Relaxed structures from a DFT study of Pt on Ge's site at the perfect screw dislocation in Ge (Fd-3m)

They can include metastable forms and reference structures, such as a clean host or a free molecule. Learned potentials proposed many of the starting structures, and made any amorphous part.

The defect in the dipole's cell (Ge575Pt), relaxed in r2SCAN:
576
Lattice="21.2816 -19.7002 2.0054 20.7081 19.7002 -2.014 0 0 16.0607" pbc="T T T"
Ge 30.174 10.248 -0.994
Ge 27.842 9.47 -0.759
Ge 13.864 6.912 -0.666
Ge 13.865 9.373 -0.732
Ge 25.526 6.191 -0.556
Ge 16.184 10.209 -0.585
Ge 23.175 10.284 -0.561
Ge 25.485 13.587 -0.598
Ge 18.555 6.14 -0.491
Ge 20.87 6.983 -0.477
Ge 20.856 9.443 -0.52
Ge 16.177 12.67 -0.545
Ge 23.164 12.746 -0.507
Ge 18.493 13.509 -0.466
Ge 18.59 3.682 -0.347
Ge 18.46 15.968 -0.319
Ge 20.77 16.823 -0.301
Ge 14.191 -0.473 0.045
Ge 16.45 0.381 -0.038
Ge 40.795 0.399 0.023
Ge 20.714 19.278 -0.042
Ge 5.836 0.469 0.089
Ge 30.079 0.517 0.294
Ge 14.117 -2.938 0.37
Ge 5.714 2.919 0.373
Ge 36.07 3.619 0.414
Ge 28.033 -2.833 0.488
Ge 33.758 2.747 0.541
Ge 8.047 3.67 0.625
Ge 11.838 -3.876 0.668
Ge 8.045 6.15 0.724
Ge 30.439 -7.005 0.842
Ge 11.826 -6.296 0.75
Ge 31.355 6.962 0.892
Ge 10.355 9.423 0.993
Ge 31.36 9.426 0.961
Ge 9.473 -6.99 1.091
Ge 10.359 6.955 1.08
Ge 32.754 -6.217 1.183
Ge 29.011 6.248 1.234
Ge 12.686 10.211 1.229
Ge 29.009 3.816 1.319
Ge 26.678 10.286 1.295
Ge 32.574 -3.766 1.371
Ge 7.06 -2.777 1.444
Ge 12.754 2.801 1.397
Ge 15.049 6.114 1.39
Ge 17.359 9.406 1.44
Ge 24.35 9.469 1.429
Ge 26.674 12.755 1.355
Ge 15 13.493 1.447
Ge 15.071 3.65 1.544
Ge 22.045 6.167 1.538
Ge 17.371 6.946 1.489
Ge 24.361 7.009 1.462
Ge 19.677 10.246 1.486
Ge 19.663 12.704 1.535
Ge 21.978 13.546 1.526
Ge 4.745 -3.644 1.572
Ge 26.716 2.911 1.591
Ge 34.952 -2.955 1.66
Ge 10.754 -0.567 1.672
Ge 19.766 2.858 1.697
Ge 22.073 3.707 1.676
Ge 21.941 16.004 1.674
Ge 34.932 -0.503 1.936
Ge 26.65 0.449 1.912
Ge 17.545 -0.452 2.03
Ge 24.391 -0.403 1.986
Ge 2.289 0.439 1.996
Ge 12.971 0.371 1.959
Ge 19.847 0.403 1.976
Ge 37.266 0.359 2.018
Ge 6.972 -0.342 2.119
Ge 20.033 -16.845 2.287
Ge 22.34 -15.989 2.302
Ge 22.248 -3.7 2.29
Ge 17.6 -2.909 2.271
Ge 24.562 -2.85 2.327
Ge 22.318 -13.529 2.434
Ge 19.956 -7.001 2.431
Ge 22.272 -6.157 2.435
Ge 15.291 -3.755 2.38
Ge 37.244 2.813 2.374
Ge 4.546 3.744 2.386
Ge 17.656 -12.767 2.481
Ge 24.634 -12.688 2.505
Ge 17.648 -10.305 2.529
Ge 24.633 -10.227 2.534
Ge 19.967 -9.462 2.48
Ge 15.302 -6.213 2.521
Ge 29.398 -3.628 2.509
Ge 15.336 -13.611 2.578
Ge 26.947 -6.925 2.588
Ge 10.625 -2.893 2.614
Ge 12.986 -9.5 2.741
Ge 26.95 -9.382 2.667
Ge 12.989 -7.048 2.744
Ge 32.557 3.631 2.68
Ge 29.275 -6.098 2.765
Ge 9.201 3.007 2.758
Ge 32.55 6.103 2.819
Ge 30.167 0.495 2.962
Ge 9.102 0.597 3.046
Ge 30.177 10.262 3.026
Ge 33.963 -7.029 3.214
Ge 8.298 -6.132 3.169
Ge 30.23 2.937 3.238
Ge 11.548 6.118 3.159
Ge 8.314 -3.657 3.287
Ge 11.553 3.646 3.307
Ge 27.852 7.008 3.296
Ge 13.859 9.411 3.284
Ge 27.847 9.471 3.28
Pt 31.563 -2.861 3.366
Ge 13.869 6.942 3.355
Ge 16.185 10.222 3.43
Ge 25.481 13.576 3.403
Ge 18.547 6.133 3.52
Ge 25.528 6.195 3.466
Ge 20.864 6.976 3.533
Ge 20.853 9.436 3.491
Ge 23.171 10.277 3.451
Ge 16.173 12.682 3.465
Ge 23.162 12.737 3.503
Ge 36.247 -3.747 3.611
Ge 3.538 -2.838 3.64
Ge 16.265 2.821 3.61
Ge 25.551 3.736 3.593
Ge 18.489 13.519 3.551
Ge 38.566 -2.907 3.706
Ge 23.245 2.89 3.705
Ge 18.578 3.672 3.663
Ge 18.455 15.979 3.696
Ge 20.764 16.828 3.717
Ge 27.996 -0.354 3.854
Ge 3.377 -0.393 3.992
Ge 21.016 -0.421 4.013
Ge 38.528 -0.449 3.958
Ge 16.311 0.373 3.982
Ge 23.302 0.435 3.982
Ge 40.832 0.403 4.002
Ge 20.691 19.282 4
Ge 13.991 -0.488 4.093
Ge 33.92 0.364 4.074
Ge 5.636 0.46 4.069
Ge 23.523 -16.806 4.28
Ge 18.852 -16.035 4.329
Ge 18.773 -3.73 4.294
Ge 21.082 -2.877 4.266
Ge 18.792 -6.189 4.433
Ge 25.82 -3.648 4.372
Ge 14.114 -2.938 4.384
Ge 5.714 2.924 4.389
Ge 36.063 3.641 4.449
Ge 18.83 -13.572 4.467
Ge 25.812 -13.497 4.515
Ge 21.148 -12.723 4.452
Ge 21.142 -10.261 4.49
Ge 23.463 -9.417 4.526
Ge 16.477 -7.029 4.515
Ge 23.457 -6.954 4.467
Ge 28.188 -2.789 4.456
Ge 31.765 -0.694 4.489
Ge 14.168 -12.79 4.635
Ge 16.481 -9.49 4.553
Ge 25.782 -6.111 4.557
Ge 11.78 -3.688 4.644
Ge 33.741 2.8 4.609
Ge 28.134 -12.674 4.685
Ge 14.166 -10.333 4.698
Ge 28.137 -10.213 4.692
Ge 7.993 3.865 4.678
Ge 30.468 -6.934 4.84
Ge 11.781 -6.168 4.751
Ge 8.004 6.287 4.752
Ge 30.464 -9.408 4.938
Ge 31.362 6.945 4.895
Ge 31.358 9.413 4.969
Ge 10.362 9.452 4.999
Ge 9.466 -6.97 5.116
Ge 10.357 6.985 5.082
Ge 32.797 -6.144 5.154
Ge 29.051 6.134 5.249
Ge 12.68 10.266 5.244
Ge 32.857 -3.67 5.268
Ge 26.66 10.31 5.305
Ge 7.07 -2.817 5.424
Ge 12.764 2.761 5.443
Ge 29.063 3.649 5.356
Ge 15.049 6.096 5.399
Ge 24.344 9.47 5.444
Ge 26.656 12.767 5.373
Ge 17.37 6.94 5.503
Ge 24.351 7.009 5.476
Ge 17.359 9.403 5.451
Ge 19.679 10.243 5.499
Ge 19.668 12.705 5.545
Ge 15.008 13.504 5.468
Ge 21.986 13.549 5.537
Ge 4.751 -3.663 5.571
Ge 26.726 2.91 5.604
Ge 15.08 3.627 5.561
Ge 22.036 6.171 5.551
Ge 35.158 -2.9 5.657
Ge 9.07 0.552 5.687
Ge 19.758 2.86 5.706
Ge 22.065 3.712 5.685
Ge 21.953 16.01 5.684
Ge 26.859 0.461 5.886
Ge 17.54 -0.455 5.992
Ge 6.856 -0.388 5.982
Ge 24.535 -0.392 5.991
Ge 35.209 -0.443 5.965
Ge 19.824 0.404 5.96
Ge 37.461 0.402 6.034
Ge 12.853 0.326 6.122
Ge 2.285 0.436 6.063
Ge 20.047 -16.842 6.293
Ge 22.353 -15.993 6.311
Ge 22.283 -3.689 6.295
Ge 17.592 -2.91 6.274
Ge 24.612 -2.84 6.331
Ge 22.33 -13.532 6.446
Ge 19.965 -6.992 6.449
Ge 15.286 -3.76 6.396
Ge 37.291 2.839 6.38
Ge 4.542 3.741 6.399
Ge 17.659 -12.756 6.501
Ge 24.645 -12.688 6.52
Ge 17.653 -10.295 6.546
Ge 24.638 -10.229 6.549
Ge 19.972 -9.452 6.498
Ge 15.302 -6.218 6.527
Ge 22.284 -6.148 6.452
Ge 15.339 -13.597 6.607
Ge 26.961 -6.943 6.606
Ge 29.312 -3.644 6.647
Ge 9.201 2.878 6.624
Ge 12.98 -9.498 6.724
Ge 26.964 -9.41 6.679
Ge 12.979 -7.037 6.707
Ge 32.511 3.639 6.739
Ge 29.285 -6.116 6.792
Ge 10.624 -3.021 6.777
Ge 32.528 6.114 6.846
Ge 30.174 10.249 7.034
Ge 10.724 -0.611 7.059
Ge 31.754 -0.593 7.085
Ge 33.952 -6.954 7.245
Ge 8.276 -6.128 7.194
Ge 11.527 6.118 7.16
Ge 8.272 -3.658 7.336
Ge 31.656 -3.009 7.27
Ge 11.512 3.642 7.286
Ge 13.862 6.924 7.348
Ge 27.841 7.021 7.256
Ge 13.861 9.39 7.275
Ge 27.84 9.473 7.261
Ge 30.202 2.873 7.404
Ge 16.183 10.213 7.441
Ge 25.483 13.587 7.431
Ge 18.554 6.141 7.537
Ge 25.527 6.189 7.47
Ge 20.855 9.444 7.51
Ge 23.174 10.285 7.469
Ge 16.179 12.674 7.479
Ge 23.161 12.747 7.524
Ge 3.56 -2.842 7.645
Ge 16.284 2.828 7.634
Ge 25.546 3.731 7.606
Ge 20.87 6.983 7.551
Ge 18.496 13.512 7.563
Ge 36.297 -3.744 7.65
Ge 38.594 -2.899 7.746
Ge 23.237 2.888 7.707
Ge 18.59 3.682 7.682
Ge 18.48 15.969 7.718
Ge 20.783 16.823 7.734
Ge 33.889 0.34 7.938
Ge 23.292 0.43 7.942
Ge 3.517 -0.394 8.014
Ge 20.989 -0.421 7.997
Ge 27.87 -0.386 8.03
Ge 38.538 -0.447 8.028
Ge 16.449 0.381 7.988
Ge 40.818 0.41 8.049
Ge 20.719 19.279 7.99
Ge 14.191 -0.474 8.072
Ge 5.836 0.47 8.118
Ge 23.515 -16.805 8.306
Ge 18.883 -16.009 8.339
Ge 18.771 -3.724 8.298
Ge 21.083 -2.875 8.265
Ge 18.785 -6.184 8.445
Ge 25.767 -3.661 8.416
Ge 14.116 -2.938 8.398
Ge 30.074 0.563 8.387
Ge 5.714 2.919 8.402
Ge 36.083 3.637 8.449
Ge 18.848 -13.555 8.479
Ge 25.811 -13.5 8.54
Ge 21.16 -12.714 8.462
Ge 21.149 -10.257 8.503
Ge 23.465 -9.417 8.54
Ge 16.469 -7.027 8.531
Ge 23.458 -6.958 8.484
Ge 16.476 -9.487 8.569
Ge 25.779 -6.122 8.571
Ge 28.087 -2.817 8.552
Ge 33.772 2.771 8.585
Ge 14.152 -12.774 8.656
Ge 14.149 -10.305 8.711
Ge 28.128 -10.208 8.741
Ge 11.836 -3.876 8.696
Ge 8.047 3.669 8.654
Ge 28.124 -12.663 8.752
Ge 11.826 -6.296 8.779
Ge 8.045 6.149 8.753
Ge 30.464 -6.962 8.875
Ge 31.353 6.972 8.922
Ge 30.463 -9.43 8.962
Ge 10.357 9.42 9.022
Ge 31.36 9.433 8.991
Ge 9.472 -6.989 9.119
Ge 10.359 6.953 9.107
Ge 32.779 -6.161 9.247
Ge 28.99 3.864 9.343
Ge 28.999 6.282 9.257
Ge 12.695 10.189 9.252
Ge 26.678 10.285 9.322
Ge 32.789 -3.689 9.39
Ge 12.752 2.801 9.424
Ge 15.047 6.116 9.41
Ge 26.673 12.754 9.384
Ge 7.056 -2.778 9.476
Ge 17.369 6.946 9.517
Ge 24.361 7.009 9.489
Ge 17.356 9.407 9.469
Ge 24.35 9.469 9.457
Ge 19.674 10.245 9.517
Ge 15.007 13.483 9.48
Ge 4.74 -3.645 9.603
Ge 26.712 2.92 9.621
Ge 15.07 3.651 9.567
Ge 22.045 6.166 9.566
Ge 19.659 12.705 9.567
Ge 21.975 13.545 9.558
Ge 35.114 -2.931 9.656
Ge 10.753 -0.568 9.701
Ge 19.765 2.858 9.724
Ge 22.073 3.705 9.702
Ge 21.935 16.002 9.716
Ge 26.635 0.456 9.936
Ge 35.008 -0.482 9.958
Ge 24.378 -0.397 10.015
Ge 2.292 0.438 10.028
Ge 12.971 0.371 9.986
Ge 19.847 0.403 10.001
Ge 37.319 0.38 10.046
Ge 17.544 -0.451 10.056
Ge 6.968 -0.343 10.149
Ge 20.045 -16.835 10.315
Ge 22.35 -15.982 10.332
Ge 22.24 -3.699 10.314
Ge 17.602 -2.908 10.294
Ge 24.544 -2.844 10.35
Ge 15.293 -3.754 10.405
Ge 37.263 2.829 10.403
Ge 4.544 3.738 10.417
Ge 22.324 -13.524 10.464
Ge 17.662 -12.759 10.512
Ge 24.638 -12.684 10.536
Ge 19.969 -9.458 10.51
Ge 19.957 -6.999 10.46
Ge 15.302 -6.211 10.55
Ge 22.272 -6.156 10.464
Ge 15.343 -13.599 10.611
Ge 17.651 -10.299 10.559
Ge 24.636 -10.224 10.565
Ge 26.956 -6.921 10.63
Ge 10.624 -2.894 10.643
Ge 26.952 -9.379 10.701
Ge 29.312 -3.65 10.69
Ge 32.552 3.645 10.715
Ge 12.987 -9.496 10.771
Ge 12.989 -7.045 10.773
Ge 29.293 -6.124 10.82
Ge 9.199 3.003 10.788
Ge 32.548 6.113 10.849
Ge 30.087 0.608 11.002
Ge 9.1 0.594 11.076
Ge 30.176 10.265 11.056
Ge 33.981 -7.062 11.246
Ge 8.298 -6.133 11.199
Ge 11.547 6.111 11.187
Ge 8.313 -3.657 11.316
Ge 30.199 3.016 11.268
Ge 11.552 3.64 11.336
Ge 27.846 7.02 11.329
Ge 13.863 9.389 11.314
Ge 27.845 9.479 11.312
Ge 31.613 -2.886 11.392
Ge 13.872 6.926 11.382
Ge 25.482 13.572 11.435
Ge 18.546 6.132 11.549
Ge 25.525 6.2 11.496
Ge 20.852 9.435 11.521
Ge 16.183 10.215 11.464
Ge 23.171 10.274 11.481
Ge 16.169 12.676 11.504
Ge 23.161 12.735 11.534
Ge 16.263 2.824 11.638
Ge 25.544 3.742 11.623
Ge 20.864 6.975 11.562
Ge 18.484 13.516 11.587
Ge 36.281 -3.761 11.653
Ge 38.585 -2.912 11.748
Ge 3.534 -2.842 11.678
Ge 23.239 2.893 11.735
Ge 18.578 3.671 11.692
Ge 18.436 15.974 11.75
Ge 20.75 16.824 11.764
Ge 27.956 -0.34 11.896
Ge 38.54 -0.454 11.995
Ge 3.374 -0.397 12.027
Ge 21.006 -0.42 12.042
Ge 16.311 0.375 12.01
Ge 23.289 0.439 12.012
Ge 40.839 0.402 12.038
Ge 20.685 19.278 12.04
Ge 13.991 -0.487 12.122
Ge 33.966 0.372 12.077
Ge 5.633 0.454 12.102
Ge 23.522 -16.809 12.311
Ge 18.764 -3.73 12.321
Ge 21.068 -2.876 12.289
Ge 18.867 -16.024 12.36
Ge 25.734 -3.645 12.422
Ge 14.116 -2.937 12.412
Ge 31.748 -0.569 12.352
Ge 5.709 2.917 12.421
Ge 18.836 -13.564 12.498
Ge 25.807 -13.506 12.546
Ge 21.152 -12.72 12.482
Ge 21.141 -10.26 12.52
Ge 16.476 -7.028 12.545
Ge 23.451 -6.957 12.498
Ge 18.79 -6.188 12.461
Ge 28.044 -2.781 12.525
Ge 36.07 3.645 12.474
Ge 16.481 -9.487 12.583
Ge 23.46 -9.419 12.556
Ge 25.769 -6.112 12.589
Ge 33.752 2.801 12.625
Ge 14.168 -12.784 12.666
Ge 28.127 -12.69 12.715
Ge 14.166 -10.329 12.729
Ge 28.126 -10.234 12.725
Ge 11.782 -3.688 12.673
Ge 7.989 3.854 12.71
Ge 11.782 -6.167 12.781
Ge 7.997 6.273 12.784
Ge 30.458 -6.99 12.897
Ge 31.359 6.95 12.927
Ge 30.454 -9.451 12.976
Ge 10.357 9.419 13.037
Ge 31.358 9.417 13
Ge 9.467 -6.968 13.146
Ge 10.352 6.96 13.116
Ge 32.813 -6.305 13.23
Ge 32.819 -3.888 13.323
Ge 29.044 6.151 13.288
Ge 12.686 10.196 13.294
Ge 26.662 10.308 13.342
Ge 29.047 3.673 13.398
Ge 15.049 6.094 13.435
Ge 26.657 12.766 13.407
Ge 7.072 -2.82 13.456
Ge 12.764 2.76 13.475
Ge 17.37 6.936 13.535
Ge 24.351 7.01 13.509
Ge 17.36 9.399 13.485
Ge 24.344 9.47 13.476
Ge 19.68 10.241 13.53
Ge 14.991 13.483 13.509
Ge 4.753 -3.666 13.604
Ge 26.714 2.921 13.637
Ge 15.081 3.625 13.594
Ge 22.035 6.171 13.582
Ge 19.668 12.702 13.578
Ge 21.986 13.547 13.568
Ge 35.09 -2.946 13.655
Ge 9.07 0.548 13.719
Ge 19.756 2.86 13.738
Ge 22.063 3.713 13.717
Ge 21.953 16.008 13.718
Ge 26.829 0.473 13.926
Ge 17.537 -0.453 14.024
Ge 35.177 -0.482 13.989
Ge 6.855 -0.391 14.014
Ge 24.511 -0.389 14.025
Ge 19.821 0.404 13.993
Ge 2.28 0.431 14.099
Ge 37.435 0.372 14.061
Ge 12.854 0.325 14.153
Ge 20.048 -16.845 14.326
Ge 22.353 -15.996 14.343
Ge 22.238 -3.691 14.331
Ge 17.59 -2.908 14.306
Ge 15.285 -3.759 14.427
Ge 24.545 -2.838 14.37
Ge 37.277 2.818 14.407
Ge 4.536 3.733 14.431
Ge 22.326 -13.537 14.477
Ge 17.66 -12.755 14.531
Ge 19.969 -9.454 14.528
Ge 19.958 -6.995 14.479
Ge 22.272 -6.15 14.481
Ge 15.342 -13.594 14.637
Ge 24.64 -12.696 14.55
Ge 17.651 -10.295 14.577
Ge 24.63 -10.238 14.578
Ge 26.944 -6.959 14.634
Ge 15.302 -6.217 14.558
Ge 29.244 -3.663 14.643
Ge 26.953 -9.424 14.708
Ge 12.979 -7.036 14.738
Ge 9.201 2.874 14.657
Ge 12.98 -9.496 14.756
Ge 29.263 -6.137 14.824
Ge 10.627 -3.023 14.808
Ge 32.51 3.632 14.758
Ge 32.526 6.108 14.873
Ge 31.723 -0.651 14.986
Ge 10.726 -0.613 15.09
Ge 8.277 -6.129 15.226
Ge 31.592 -3.067 15.238
Ge 11.528 6.111 15.197
Ge 33.965 -7.053 15.295
Ge 11.512 3.636 15.321
Ge 27.843 7.015 15.302
Ge 8.276 -3.659 15.367
Ge 30.205 2.852 15.419
Ge 25.543 3.735 15.644
Ge 36.193 -3.763 15.694
Ge 3.56 -2.844 15.677
Ge 16.284 2.828 15.669
Ge 23.234 2.89 15.742
Ge 38.521 -2.914 15.792
Ge 33.838 0.306 15.941
Ge 3.518 -0.395 16.046
Ge 20.985 -0.421 16.033
Ge 27.853 -0.396 16.049
Ge 23.287 0.433 15.983
Ge 38.506 -0.46 16.067
Ge 23.51 -16.811 16.339
Ge 18.761 -3.725 16.337
Ge 21.069 -2.875 16.308
Ge 18.871 -16.024 16.369
Ge 25.725 -3.676 16.426
Ge 18.84 -13.566 16.509
Ge 21.153 -12.723 16.492
Ge 21.141 -10.265 16.533
Ge 23.444 -6.968 16.511
Ge 18.783 -6.185 16.477
Ge 25.804 -13.51 16.571
Ge 16.474 -9.49 16.6
Ge 23.458 -9.426 16.57
Ge 16.467 -7.029 16.563
Ge 25.76 -6.133 16.596
Ge 14.15 -12.777 16.685
Ge 14.147 -10.308 16.742
Ge 28.116 -12.678 16.783
Ge 28.114 -10.229 16.769
Ge 30.447 -9.463 16.991
